Relaxed point defects in ZnGeO3 (R3c)

Each is one defect in a periodic cell, named by the atoms that it adds and removes. Nearby atoms may have rearranged, and its site needn't be the most stable one. Unless it was free, the lattice is the bulk crystal's, which may come from another functional.

One O vacancy (Ge16O47Zn16), relaxed in r2SCAN:
79
Lattice="5.0162 8.6884 0 5.0162 -8.6884 0 0 5.7922 -8.7007" pbc="T T T"
Zn 5.008 5.795 -8.687
Zn 5.029 -2.916 -8.534
Ge 5.003 2.91 -7.954
Ge 2.51 7.246 -7.964
Ge 7.513 7.233 -7.966
Ge 5.027 11.588 -7.948
O 8.477 5.971 -7.054
O 5.944 -1.658 -7.03
O 3.127 0.016 -6.97
O 6.026 1.646 -7.025
O 8.426 2.64 -7.018
O 3.42 2.671 -6.991
O 0.564 4.36 -7.035
O 5.619 4.392 -7.012
O 3.506 5.969 -7.018
O 5.908 7.001 -7.029
O 3.102 8.737 -7.003
O 6.032 10.294 -7.015
Zn 5.052 0.016 -6.62
Zn 7.549 4.336 -6.538
Zn 2.424 4.377 -6.509
Zn 5.013 8.682 -6.532
Ge 2.511 1.432 -5.794
Ge 7.527 1.446 -5.794
Ge 5.021 5.791 -5.79
Ge 4.841 -2.673 -5.506
O 6.479 0.145 -4.85
O 4.144 1.158 -4.852
O 1.933 2.914 -4.822
O 6.904 2.909 -4.82
O 4.018 4.539 -4.835
O 8.982 4.458 -4.83
O 1.588 5.523 -4.821
O 6.623 5.562 -4.844
O 4.423 7.286 -4.837
O 6.548 8.843 -4.838
O 4.099 9.89 -4.836
Zn 0.017 2.887 -4.374
Zn 4.993 2.916 -4.387
Zn 2.507 7.213 -4.372
Zn 2.575 -1.458 -4.327
Ge 2.503 4.342 -3.607
Ge 7.52 4.321 -3.611
Ge 5.024 8.676 -3.615
Ge 5.081 0.124 -3.533
O 5.922 -4.587 -2.659
O 3.121 -2.828 -2.697
O 5.982 -1.26 -2.718
O 8.429 -0.25 -2.685
O 3.447 -0.249 -2.746
O 0.593 1.495 -2.68
O 3.527 3.069 -2.678
O 5.932 4.125 -2.653
O 3.095 5.839 -2.652
O 6.037 7.42 -2.674
O 5.66 1.552 -2.628
O 8.519 3.084 -2.631
Zn 2.5 1.443 -2.174
Zn 5.013 5.807 -2.176
Zn 5.024 -2.901 -2.149
Zn 7.581 1.442 -2.138
Ge 5.019 -5.801 -1.436
Ge 2.493 -1.461 -1.425
Ge 7.547 -1.446 -1.434
Ge 5.023 2.923 -1.421
O 4.424 -4.294 -0.469
O 6.506 -2.697 -0.508
O 4.099 -1.678 -0.498
O 1.924 0.06 -0.522
O 6.908 0.056 -0.532
O 4.017 1.635 -0.505
O 9.042 1.625 -0.483
O 1.608 2.676 -0.505
O 6.613 2.671 -0.459
O 4.421 4.399 -0.475
O 6.532 5.954 -0.512
O 4.107 7.003 -0.501
Zn 2.515 -4.343 -0.003
Zn 7.519 -4.323 -0.011
